Relaxed crystal structures

RbICl4 (I4/mcm), relaxed in r2SCAN+rVV10:
{"group": "I4/mcm", "cell": {"a": 7.777, "c": 12.554}, "sites": [["Rb", "4c", 0, 0, 0], ["I", "4d", 0, 0.5, 0], ["Cl", "16l", 0.1661, 0.6661, 0.1387]]}

RbBiF6 (R-3), relaxed in r2SCAN+rVV10:
{"group": "R-3", "cell": {"a": 7.592, "c": 7.639}, "sites": [["Rb", "3b", 0, 0, 0.5], ["Bi", "3a", 0, 0, 0], ["F", "18f", 0.1808, 0.2319, 0.1577]]}

RbBi2F7 (P-3m1), relaxed in r2SCAN+rVV10:
{"group": "P-3m1", "cell": {"a": 4.044, "c": 10.726}, "sites": [["Rb", "1a", 0, 0, 0], ["Bi", "2d", "1/3", "2/3", 0.3374], ["F", "2d", "1/3", "2/3", 0.1396], ["F", "2c", 0, 0, 0.2616], ["F", "2d", "1/3", "2/3", 0.6399], ["F", "1b", 0, 0, 0.5]]}

RbLa2F7 (P-3m1), relaxed in r2SCAN+rVV10:
{"group": "P-3m1", "cell": {"a": 4.118, "c": 10.742}, "sites": [["Rb", "1a", 0, 0, 0], ["La", "2d", "1/3", "2/3", 0.3434], ["F", "2d", "1/3", "2/3", 0.1358], ["F", "2c", 0, 0, 0.2661], ["F", "2d", "1/3", "2/3", 0.6014], ["F", "1b", 0, 0, 0.5]]}

RbBi2F7 (C2/m), relaxed in r2SCAN+rVV10:
{"group": "C2/m", "cell": {"a": 7.191, "b": 4.238, "c": 11.119, "beta": 99.88}, "sites": [["Rb", "2a", 0, 0, 0], ["Bi", "4i", 0.2275, 0, 0.6774], ["F", "2c", 0, 0, 0.5], ["F", "4i", 0.0395, 0, 0.2599], ["F", "4i", 0.3041, 0, 0.8722], ["F", "4i", 0.3918, 0, 0.3363]]}

RbBi2F7 (Cm), relaxed in r2SCAN+rVV10:
{"group": "Cm", "cell": {"a": 7.212, "b": 10.998, "c": 4.404, "beta": 92.45}, "sites": [["Rb", "2a", 0, 0, 0], ["Bi", "4b", 0.0132, 0.3103, 0.5151], ["F", "2a", 0.5289, 0, 0.7645], ["F", "4b", 0.0192, 0.2576, 0.9841], ["F", "4b", 0.1941, 0.1407, 0.5223], ["F", "4b", 0.3271, 0.3595, 0.4955]]}

RbBi2BrF6 (P-3m1), relaxed in r2SCAN+rVV10:
{"group": "P-3m1", "cell": {"a": 4.112, "c": 11.919}, "sites": [["Rb", "1a", 0, 0, 0], ["Bi", "2d", "1/3", "2/3", 0.2973], ["F", "2d", "1/3", "2/3", 0.1201], ["F", "2c", 0, 0, 0.2387], ["F", "2d", "1/3", "2/3", 0.7023], ["Br", "1b", 0, 0, 0.5]]}

RbBi2IF6 (P-3m1), relaxed in r2SCAN+rVV10:
{"group": "P-3m1", "cell": {"a": 4.141, "c": 12.301}, "sites": [["Rb", "1a", 0, 0, 0], ["Bi", "2d", "1/3", "2/3", 0.2862], ["F", "2d", "1/3", "2/3", 0.1145], ["F", "2c", 0, 0, 0.232], ["F", "2d", "1/3", "2/3", 0.716], ["I", "1b", 0, 0, 0.5]]}

RbBi2IF6 (C2), relaxed in r2SCAN+rVV10:
{"group": "C2", "cell": {"a": 7.286, "b": 4.203, "c": 12.25, "beta": 90.55}, "sites": [["Rb", "2a", 0, 0, 0], ["Bi", "4c", 0.349, 0.0345, 0.2854], ["F", "4c", 0.3343, -0.0024, 0.1133], ["F", "4c", -0.0052, 0.9675, 0.2307], ["F", "4c", 0.6638, 0.9716, 0.2813], ["I", "2b", 0, 0.9584, 0.5]]}

RbBi2F7 (C2), relaxed in r2SCAN+rVV10:
{"group": "C2", "cell": {"a": 7.348, "b": 4.147, "c": 10.871, "beta": 93.94}, "sites": [["Rb", "2a", 0, 0, 0], ["Bi", "4c", 0.3787, 0.0332, 0.3268], ["F", "4c", 0.3422, -0.0017, 0.1299], ["F", "4c", 1.0108, 0.9575, 0.2609], ["F", "4c", 0.688, 0.9541, 0.3452], ["F", "2b", 0, 0.8201, 0.5]]}

RbBi2F7 (P1), relaxed in r2SCAN+rVV10:
{"group": "P1", "cell": {"a": 4.385, "b": 6.329, "c": 7.602, "alpha": 65.36, "beta": 64.89, "gamma": 89.44}, "sites": [["Rb", "1a", 0, 0, 0], ["Bi", "1a", 0.3011, 0.3204, 0.274], ["Bi", "1a", 0.7676, 0.7038, 0.6455], ["F", "1a", 0.8381, 0.2203, 0.2683], ["F", "1a", 0.893, 0.5225, 0.4277], ["F", "1a", 0.0237, 1.061, 0.6228], ["F", "1a", 0.1701, 0.5839, 0.7216], ["F", "1a", 0.5437, 0.3364, -0.0806], ["F", "1a", 0.4943, 0.718, -0.0287], ["F", "1a", 0.2968, 0.9534, 0.3056]]}

RbBi2BrF6 (C2/m), relaxed in r2SCAN+rVV10:
{"group": "C2/m", "cell": {"a": 7.416, "b": 4.036, "c": 11.892, "beta": 91.59}, "sites": [["Rb", "2a", 0, 0, 0], ["Bi", "4i", 0.3626, 0, 0.2967], ["Br", "2c", 0, 0, 0.5], ["F", "4i", 0.016, 0, 0.7632], ["F", "4i", 0.3279, 0, 0.1196], ["F", "4i", 0.3364, 0, 0.7048]]}

RbBi2IF6 (C2/m), relaxed in r2SCAN+rVV10:
{"group": "C2/m", "cell": {"a": 7.467, "b": 4.084, "c": 12.258, "beta": 91.42}, "sites": [["Rb", "2a", 0, 0, 0], ["Bi", "4i", 0.3605, 0, 0.2854], ["I", "2c", 0, 0, 0.5], ["F", "4i", 0.022, 0, 0.7699], ["F", "4i", 0.3281, 0, 0.1136], ["F", "4i", 0.3427, 0, 0.7194]]}

RbBi2IF6 (Cmmm), relaxed in r2SCAN+rVV10:
{"group": "Cmmm", "cell": {"a": 7.377, "b": 12.418, "c": 4.319}, "sites": [["Rb", "2a", 0, 0, 0], ["I", "2b", 0.5, 0, 0], ["Bi", "4j", 0, 0.2892, 0.5], ["F", "4i", 0, 0.232, 0], ["F", "8q", 0.186, 0.1503, 0.5]]}

RbBi2IF6 (Imm2), relaxed in r2SCAN+rVV10:
{"group": "Imm2", "cell": {"a": 7.375, "b": 4.377, "c": 13.628}, "sites": [["Rb", "2a", 0, 0, 0.025], ["I", "2b", 0, 0.5, 0.519], ["Bi", "2b", 0, 0.5, 0.2814], ["Bi", "2a", 0, 0, 0.7082], ["F", "2a", 0, 0, 0.2453], ["F", "2b", 0, 0.5, 0.7576], ["F", "4c", 0.3175, 0, 0.6516], ["F", "4c", 0.1893, 0, 0.833]]}

RbBi2BrF6 (Cmmm), relaxed in r2SCAN+rVV10:
{"group": "Cmmm", "cell": {"a": 7.283, "b": 11.959, "c": 4.284}, "sites": [["Rb", "2a", 0, 0, 0], ["Br", "2b", 0.5, 0, 0], ["Bi", "4j", 0, 0.2961, 0.5], ["F", "4i", 0, 0.2362, 0], ["F", "8q", 0.1842, 0.1478, 0.5]]}
